Relaxed surfaces of Nb3W5 (R3m)

Miller indices refer to the conventional cell with roughly a = 4.5 Å, c = 22.2 Å. A slab's termination, or an adsorbate's site, needn't be the most stable one. Unless it was free, the lattice is the bulk crystal's, which may come from another functional.

A (0001) slab (6 Nb and 10 W atoms), relaxed in RPBE with the first 8 atoms held:
16
Lattice="4.5742 0 0 -2.2871 3.9613 0 0 0 28.7904" pbc="T T F"
Nb 0 0 6.315
W 2.287 1.32 7.232
W 0 2.641 7.957
Nb 0 0 8.963
W 2.287 1.32 9.882
W 0 2.641 10.794
W 0 0 11.743
Nb 2.287 1.32 12.67
Nb 0 2.641 13.6
W 0 0 14.573
W 2.287 1.32 15.492
Nb 0 2.641 16.435
W 0 0 17.362
W 2.287 1.32 18.332
W 0 2.641 19.089
Nb 0 0 19.965

A (0001) slab with H added as an adsorbate (1 H, 18 Nb and 30 W atoms), relaxed in RPBE with the first 24 atoms held:
49
Lattice="0 7.9227 0 -6.8613 3.9613 0 0 0 28.7904" pbc="T T F"
Nb 0 0 6.318
Nb -2.287 3.961 6.318
Nb -4.574 7.923 6.318
W -4.574 2.641 7.193
W 0 2.641 7.193
W -2.287 6.602 7.193
W -2.287 1.32 7.949
W -4.574 5.282 7.949
W 0 5.282 7.949
W 0 0 8.92
W -2.287 3.961 8.92
W -4.574 7.923 8.92
Nb -4.574 2.641 9.848
Nb 0 2.641 9.848
Nb -2.287 6.602 9.848
W -2.287 1.32 10.791
W -4.574 5.282 10.791
W 0 5.282 10.791
W 0 0 11.71
W -2.287 3.961 11.71
W -4.574 7.923 11.71
Nb -4.574 2.641 12.67
Nb 0 2.641 12.67
Nb -2.287 6.602 12.67
Nb -2.286 1.321 13.594
Nb -4.574 5.282 13.593
Nb -6.86 9.244 13.594
W -2.284 3.96 14.539
W -4.574 7.926 14.539
W -0.004 7.92 14.541
W -4.573 2.642 15.489
W -6.86 6.603 15.489
W -2.286 6.603 15.487
W -2.286 1.319 16.404
W -4.569 5.285 16.362
W 0 5.284 16.404
Nb -6.849 3.968 17.327
Nb -2.3 3.971 17.32
Nb -4.572 7.907 17.32
W -0.005 2.643 18.314
W -2.298 6.596 18.333
W -4.575 10.558 18.314
W -2.283 1.318 19.046
W 0 5.286 19.046
W -4.58 5.279 19.1
Nb -6.821 3.985 19.991
Nb -2.253 3.954 19.965
Nb -4.564 7.956 19.965
H -5.161 4.943 20.835

A (0001) slab with H added as an adsorbate (1 H, 18 Nb and 30 W atoms), relaxed in RPBE with the first 24 atoms held:
49
Lattice="0 7.9227 0 -6.8613 3.9613 0 0 0 28.7904" pbc="T T F"
Nb 0 0 6.315
Nb -2.287 3.961 6.315
Nb -4.574 7.923 6.315
W -2.287 1.32 7.232
W -4.574 5.282 7.232
W 0 5.282 7.232
W -4.574 2.641 7.957
W 0 2.641 7.957
W -2.287 6.602 7.957
Nb 0 0 8.963
Nb -2.287 3.961 8.963
Nb -4.574 7.923 8.963
W -2.287 1.32 9.882
W -4.574 5.282 9.882
W 0 5.282 9.882
W -4.574 2.641 10.794
W 0 2.641 10.794
W -2.287 6.602 10.794
W 0 0 11.743
W -2.287 3.961 11.743
W -4.574 7.923 11.743
Nb -2.287 1.32 12.67
Nb -4.574 5.282 12.67
Nb 0 5.282 12.67
Nb -4.573 2.64 13.597
Nb 0 2.641 13.597
Nb -2.286 6.602 13.597
W -2.291 3.964 14.571
W -4.57 7.924 14.569
W -6.86 11.88 14.569
W -2.284 1.319 15.492
W -4.572 5.28 15.489
W -6.859 9.242 15.492
Nb -4.571 2.642 16.436
Nb -6.856 6.6 16.395
Nb -2.286 6.599 16.436
W -6.857 3.977 17.366
W -2.273 3.953 17.372
W -4.585 7.912 17.366
W -4.582 5.287 18.336
W -6.859 9.243 18.322
W -2.286 9.241 18.322
W -4.569 2.642 19.083
W -0.005 2.644 19.144
W -2.285 6.597 19.083
Nb -2.264 3.948 19.985
Nb -4.531 7.935 19.968
Nb -6.849 11.841 19.967
H -0.605 2.994 20.857

A (0001) slab with H added as an adsorbate (1 H, 18 Nb and 30 W atoms), relaxed in RPBE with the first 24 atoms held:
49
Lattice="0 7.9227 0 -6.8613 3.9613 0 0 0 28.7904" pbc="T T F"
Nb 0 0 6.318
Nb -2.287 3.961 6.318
Nb -4.574 7.923 6.318
W -4.574 2.641 7.193
W 0 2.641 7.193
W -2.287 6.602 7.193
W -2.287 1.32 7.949
W -4.574 5.282 7.949
W 0 5.282 7.949
W 0 0 8.92
W -2.287 3.961 8.92
W -4.574 7.923 8.92
Nb -4.574 2.641 9.848
Nb 0 2.641 9.848
Nb -2.287 6.602 9.848
W -2.287 1.32 10.791
W -4.574 5.282 10.791
W 0 5.282 10.791
W 0 0 11.71
W -2.287 3.961 11.71
W -4.574 7.923 11.71
Nb -4.574 2.641 12.67
Nb 0 2.641 12.67
Nb -2.287 6.602 12.67
Nb -2.287 1.32 13.595
Nb -4.574 5.282 13.593
Nb 0 5.282 13.595
W -2.282 3.958 14.54
W -4.574 7.929 14.54
W -0.005 7.92 14.54
W -0.001 2.641 15.489
W -2.286 6.603 15.489
W -4.574 10.563 15.489
W -4.574 5.282 16.34
W -2.287 1.32 16.41
W 0 5.282 16.41
Nb -6.846 3.97 17.326
Nb -2.302 3.97 17.326
Nb -4.574 7.906 17.326
W -0.001 2.641 18.324
W -2.286 6.603 18.324
W -4.574 10.563 18.324
W -2.287 1.32 19.055
W -4.574 5.282 19.086
W 0 5.282 19.055
Nb -6.846 3.97 19.977
Nb -2.303 3.97 19.977
Nb -4.574 7.905 19.977
H -4.574 5.282 20.927

A (0001) slab with OH added as an adsorbate (1 H, 18 Nb, 1 O and 30 W atoms), relaxed in RPBE with the first 24 atoms held:
50
Lattice="0 7.9227 0 -6.8613 3.9613 0 0 0 28.7904" pbc="T T F"
Nb 0 0 6.318
Nb -2.287 3.961 6.318
Nb -4.574 7.923 6.318
W -4.574 2.641 7.193
W 0 2.641 7.193
W -2.287 6.602 7.193
W -2.287 1.32 7.949
W -4.574 5.282 7.949
W 0 5.282 7.949
W 0 0 8.92
W -2.287 3.961 8.92
W -4.574 7.923 8.92
Nb -4.574 2.641 9.848
Nb 0 2.641 9.848
Nb -2.287 6.602 9.848
W -2.287 1.32 10.791
W -4.574 5.282 10.791
W 0 5.282 10.791
W 0 0 11.71
W -2.287 3.961 11.71
W -4.574 7.923 11.71
Nb -4.574 2.641 12.67
Nb 0 2.641 12.67
Nb -2.287 6.602 12.67
Nb -2.287 1.321 13.596
Nb -4.574 5.282 13.596
Nb 0 5.281 13.596
W 0 0 14.533
W -2.287 3.961 14.539
W -4.574 7.923 14.539
W -4.571 2.639 15.491
W 0 2.643 15.491
W -2.29 6.6 15.491
W -2.285 1.318 16.399
W -4.577 5.28 16.399
W 0 5.284 16.401
Nb -2.287 3.96 17.319
Nb -4.574 7.922 17.319
Nb 0 7.921 17.301
W 0 2.606 18.32
W -4.601 2.657 18.319
W -2.261 6.618 18.318
W -2.275 1.314 19.048
W -4.586 5.275 19.048
W 0 5.295 19.047
Nb -2.288 3.964 19.947
Nb -4.573 7.926 19.947
Nb -0.002 0.015 20.188
O -6.859 3.986 22.135
H -0.076 0.743 22.777

A (0001) slab with OH added as an adsorbate (1 H, 18 Nb, 1 O and 30 W atoms), relaxed in RPBE with the first 24 atoms held:
50
Lattice="0 7.9227 0 -6.8613 3.9613 0 0 0 28.7904" pbc="T T F"
Nb 0 0 6.315
Nb -2.287 3.961 6.315
Nb -4.574 7.923 6.315
W -2.287 1.32 7.232
W -4.574 5.282 7.232
W 0 5.282 7.232
W -4.574 2.641 7.957
W 0 2.641 7.957
W -2.287 6.602 7.957
Nb 0 0 8.963
Nb -2.287 3.961 8.963
Nb -4.574 7.923 8.963
W -2.287 1.32 9.882
W -4.574 5.282 9.882
W 0 5.282 9.882
W -4.574 2.641 10.794
W 0 2.641 10.794
W -2.287 6.602 10.794
W 0 0 11.743
W -2.287 3.961 11.743
W -4.574 7.923 11.743
Nb -2.287 1.32 12.67
Nb -4.574 5.282 12.67
Nb 0 5.282 12.67
Nb -4.574 2.641 13.598
Nb 0 2.641 13.598
Nb -2.287 6.602 13.598
W 0 0 14.574
W -2.287 3.961 14.567
W -4.574 7.923 14.567
W -2.293 1.324 15.491
W -4.569 5.285 15.491
W 0 5.275 15.491
Nb -4.576 2.641 16.432
Nb 0 2.639 16.431
Nb -2.286 6.603 16.433
W -0.002 7.922 17.328
W -2.287 3.961 17.359
W -4.575 7.922 17.359
W -2.256 1.303 18.319
W -4.608 5.262 18.321
W 0.001 5.317 18.32
W -4.584 2.647 19.085
W 0 2.628 19.086
W -2.276 6.609 19.084
Nb -2.284 3.962 19.943
Nb -4.572 7.925 19.943
Nb -6.856 3.969 20.186
O -6.827 3.986 22.132
H -6.287 4.445 22.789

A (0001) slab with OH added as an adsorbate (1 H, 18 Nb, 1 O and 30 W atoms), relaxed in RPBE with the first 24 atoms held:
50
Lattice="0 7.9227 0 -6.8613 3.9613 0 0 0 28.7904" pbc="T T F"
Nb 0 0 6.318
Nb -2.287 3.961 6.318
Nb -4.574 7.923 6.318
W -4.574 2.641 7.193
W 0 2.641 7.193
W -2.287 6.602 7.193
W -2.287 1.32 7.949
W -4.574 5.282 7.949
W 0 5.282 7.949
W 0 0 8.92
W -2.287 3.961 8.92
W -4.574 7.923 8.92
Nb -4.574 2.641 9.848
Nb 0 2.641 9.848
Nb -2.287 6.602 9.848
W -2.287 1.32 10.791
W -4.574 5.282 10.791
W 0 5.282 10.791
W 0 0 11.71
W -2.287 3.961 11.71
W -4.574 7.923 11.71
Nb -4.574 2.641 12.67
Nb 0 2.641 12.67
Nb -2.287 6.602 12.67
Nb -2.286 1.32 13.597
Nb -4.576 5.283 13.594
Nb -0.001 5.282 13.594
W -6.859 3.96 14.542
W -2.287 3.962 14.539
W -4.575 7.922 14.54
W -4.572 2.639 15.485
W -0.005 2.643 15.489
W -2.291 6.604 15.487
W -2.292 1.325 16.389
W -4.582 5.28 16.398
W -6.86 9.247 16.398
Nb -2.291 3.952 17.319
Nb -4.565 7.929 17.322
Nb -0.013 7.927 17.317
W -0.006 2.634 18.312
W -2.285 6.605 18.292
W -4.555 10.552 18.327
W -4.595 5.275 19.042
W -6.854 9.253 19.039
W -2.283 1.323 19.12
Nb -2.318 4.056 19.943
Nb -4.616 7.909 19.96
Nb -0.012 7.902 20.021
O -1.633 8.69 21.217
H -1.427 1.542 21.769

A (11-20) slab (12 Nb and 20 W atoms), relaxed in RPBE:
32
Lattice="7.9227 0 0 2.6409 7.4804 0 0 0 21.6413" pbc="T T F"
Nb 5.261 0.921 7.349
Nb 5.289 3.78 7.356
Nb 2.659 7.457 7.357
W 2.628 1.889 7.513
W 7.944 2.824 7.502
W 2.611 4.655 7.492
W 7.918 5.579 7.524
W 5.306 6.559 7.504
W 6.598 1.887 9.63
W 3.975 2.807 9.649
W 3.96 5.591 9.648
Nb 1.317 0.932 9.683
Nb 9.245 3.751 9.706
W 6.599 4.673 9.677
W 9.238 6.549 9.653
Nb 6.602 7.47 9.69
Nb 5.284 3.751 11.935
Nb 5.279 0.932 11.958
W 2.637 1.887 12.012
W 7.936 2.807 11.992
W 2.637 4.673 11.964
W 7.921 5.591 11.993
W 5.277 6.549 11.989
Nb 2.641 7.47 11.951
W 6.589 1.889 14.128
W 3.983 2.824 14.139
W 6.573 4.655 14.149
W 3.957 5.579 14.117
W 9.267 6.559 14.138
Nb 1.3 0.921 14.292
Nb 9.25 3.78 14.285
Nb 6.62 7.457 14.284

A (11-20) slab with H added as an adsorbate (1 H, 12 Nb and 20 W atoms), relaxed in RPBE with the first 16 atoms held:
33
Lattice="7.9227 0 0 2.6409 7.4804 0 0 0 21.6413" pbc="T T F"
Nb 5.261 0.921 6.099
Nb 5.289 3.78 6.106
Nb 2.659 7.457 6.107
W 2.611 4.655 6.242
W 2.628 1.889 6.263
W 7.944 2.824 6.252
W 7.918 5.579 6.274
W 5.306 6.559 6.254
Nb 1.317 0.932 8.433
W 6.598 1.887 8.38
W 3.975 2.807 8.399
W 6.599 4.673 8.427
W 3.96 5.591 8.398
W 9.238 6.549 8.403
Nb 6.602 7.47 8.44
Nb 9.245 3.751 8.456
Nb 5.276 0.934 10.718
W 7.931 2.811 10.743
Nb 5.284 3.754 10.686
W 2.639 4.667 10.714
W 7.928 5.588 10.747
W 5.274 6.549 10.741
Nb 2.636 7.466 10.705
W 2.631 1.885 10.762
W 6.573 1.909 12.905
W 3.955 2.85 12.893
W 6.577 4.643 12.909
W 3.962 5.589 12.878
W 9.28 6.535 12.899
Nb 1.303 0.916 13.051
Nb 9.236 3.773 13.052
Nb 6.599 7.456 13.055
H 5.836 0.394 14.007

A (11-20) slab with H added as an adsorbate (1 H, 12 Nb and 20 W atoms), relaxed in RPBE with the first 16 atoms held:
33
Lattice="7.9227 0 0 2.6409 7.4804 0 0 0 21.6413" pbc="T T F"
Nb 5.261 0.921 6.099
Nb 5.289 3.78 6.106
Nb 2.659 7.457 6.107
W 2.611 4.655 6.242
W 2.628 1.889 6.263
W 7.944 2.824 6.252
W 7.918 5.579 6.274
W 5.306 6.559 6.254
Nb 1.317 0.932 8.433
W 6.598 1.887 8.38
W 3.975 2.807 8.399
W 6.599 4.673 8.427
W 3.96 5.591 8.398
W 9.238 6.549 8.403
Nb 6.602 7.47 8.44
Nb 9.245 3.751 8.456
Nb 5.282 0.934 10.712
W 7.938 2.811 10.744
Nb 5.289 3.751 10.678
W 2.637 4.67 10.719
W 7.92 5.595 10.743
W 5.277 6.544 10.741
Nb 2.642 7.468 10.702
W 2.64 1.885 10.772
W 6.589 1.897 12.888
W 3.985 2.807 12.924
W 6.547 4.637 12.904
W 3.943 5.575 12.877
W 9.283 6.571 12.896
Nb 9.224 3.803 13.033
Nb 6.645 7.409 13.035
Nb 1.313 0.912 13.06
H 2.431 2.416 14.058

A (11-20) slab with H added as an adsorbate (1 H, 12 Nb and 20 W atoms), relaxed in RPBE with the first 16 atoms held:
33
Lattice="7.9227 0 0 2.6409 7.4804 0 0 0 21.6413" pbc="T T F"
Nb 5.261 0.921 6.099
Nb 5.289 3.78 6.106
Nb 2.659 7.457 6.107
W 2.611 4.655 6.242
W 2.628 1.889 6.263
W 7.944 2.824 6.252
W 7.918 5.579 6.274
W 5.306 6.559 6.254
Nb 1.317 0.932 8.433
W 6.598 1.887 8.38
W 3.975 2.807 8.399
W 6.599 4.673 8.427
W 3.96 5.591 8.398
W 9.238 6.549 8.403
Nb 6.602 7.47 8.44
Nb 9.245 3.751 8.456
Nb 5.277 0.93 10.71
W 7.935 2.806 10.746
Nb 5.284 3.747 10.68
W 2.64 4.673 10.716
W 5.278 6.552 10.742
Nb 2.644 7.469 10.699
W 2.634 1.89 10.762
W 7.922 5.588 10.75
W 6.582 1.891 12.887
W 4.001 2.837 12.896
W 6.584 4.648 12.927
W 3.958 5.586 12.875
W 9.273 6.543 12.911
Nb 3.957 0.01 13.028
Nb 1.36 3.739 13.038
Nb 1.274 0.906 13.056
H 7.657 5.97 13.983

A (11-20) slab with OH added as an adsorbate (1 H, 12 Nb, 1 O and 20 W atoms), relaxed in RPBE with the first 16 atoms held:
34
Lattice="7.9227 0 0 2.6409 7.4804 0 0 0 21.6413" pbc="T T F"
Nb 5.261 0.921 6.099
Nb 5.289 3.78 6.106
Nb 2.659 7.457 6.107
W 2.611 4.655 6.242
W 2.628 1.889 6.263
W 7.944 2.824 6.252
W 7.918 5.579 6.274
W 5.306 6.559 6.254
Nb 1.317 0.932 8.433
W 6.598 1.887 8.38
W 3.975 2.807 8.399
W 6.599 4.673 8.427
W 3.96 5.591 8.398
W 9.238 6.549 8.403
Nb 6.602 7.47 8.44
Nb 9.245 3.751 8.456
Nb 5.276 0.934 10.716
W 7.937 2.807 10.744
Nb 5.292 3.749 10.674
W 2.639 4.667 10.719
W 7.924 5.588 10.744
W 5.274 6.547 10.744
Nb 2.638 7.466 10.694
W 2.638 1.888 10.781
W 6.575 1.896 12.888
W 6.564 4.628 12.9
W 3.95 5.579 12.871
W 9.29 6.551 12.888
W 4.003 2.818 12.95
Nb 6.651 7.385 13.035
Nb 1.287 0.901 13.08
Nb 9.223 3.797 13.058
O 2.375 2.362 14.432
H 2.492 2.421 15.395

A (11-20) slab with OH added as an adsorbate (1 H, 12 Nb, 1 O and 20 W atoms), relaxed in RPBE with the first 16 atoms held:
34
Lattice="7.9227 0 0 2.6409 7.4804 0 0 0 21.6413" pbc="T T F"
Nb 5.261 0.921 6.099
Nb 5.289 3.78 6.106
Nb 2.659 7.457 6.107
W 2.611 4.655 6.242
W 2.628 1.889 6.263
W 7.944 2.824 6.252
W 7.918 5.579 6.274
W 5.306 6.559 6.254
Nb 1.317 0.932 8.433
W 6.598 1.887 8.38
W 3.975 2.807 8.399
W 6.599 4.673 8.427
W 3.96 5.591 8.398
W 9.238 6.549 8.403
Nb 6.602 7.47 8.44
Nb 9.245 3.751 8.456
Nb 5.273 0.937 10.712
W 7.932 2.805 10.748
Nb 5.285 3.758 10.673
W 2.639 4.673 10.721
W 7.919 5.594 10.742
W 5.277 6.548 10.74
Nb 10.557 7.47 10.694
W 2.635 1.888 10.782
W 6.587 1.88 12.886
W 3.977 2.846 12.948
W 6.544 4.651 12.9
W 3.96 5.566 12.876
W 9.265 6.586 12.888
Nb 9.196 3.835 13.035
Nb 1.275 0.919 13.081
Nb 6.628 7.413 13.056
O 3.033 1.458 14.43
H 3.123 1.544 15.392

A (11-20) slab with OH added as an adsorbate (1 H, 12 Nb, 1 O and 20 W atoms), relaxed in RPBE with the first 16 atoms held:
34
Lattice="7.9227 0 0 2.6409 7.4804 0 0 0 21.6413" pbc="T T F"
Nb 5.261 0.921 6.099
Nb 5.289 3.78 6.106
Nb 2.659 7.457 6.107
W 2.611 4.655 6.242
W 2.628 1.889 6.263
W 7.944 2.824 6.252
W 7.918 5.579 6.274
W 5.306 6.559 6.254
Nb 1.317 0.932 8.433
W 6.598 1.887 8.38
W 3.975 2.807 8.399
W 6.599 4.673 8.427
W 3.96 5.591 8.398
W 9.238 6.549 8.403
Nb 6.602 7.47 8.44
Nb 9.245 3.751 8.456
Nb 5.282 0.923 10.704
Nb 5.288 3.745 10.682
W 2.635 4.676 10.715
W 5.273 6.558 10.749
Nb 2.641 7.478 10.695
W 2.64 1.876 10.772
W 7.942 2.801 10.752
W 7.917 5.601 10.751
W 3.939 5.551 12.838
W 6.595 1.865 12.884
W 4 2.852 12.861
W 6.578 4.645 12.895
W 9.276 6.58 12.892
Nb 9.236 3.786 13.037
Nb 1.315 0.919 13.136
Nb 6.628 7.458 13.149
O 2.619 0.395 14.787
H 5.053 7.152 15.403
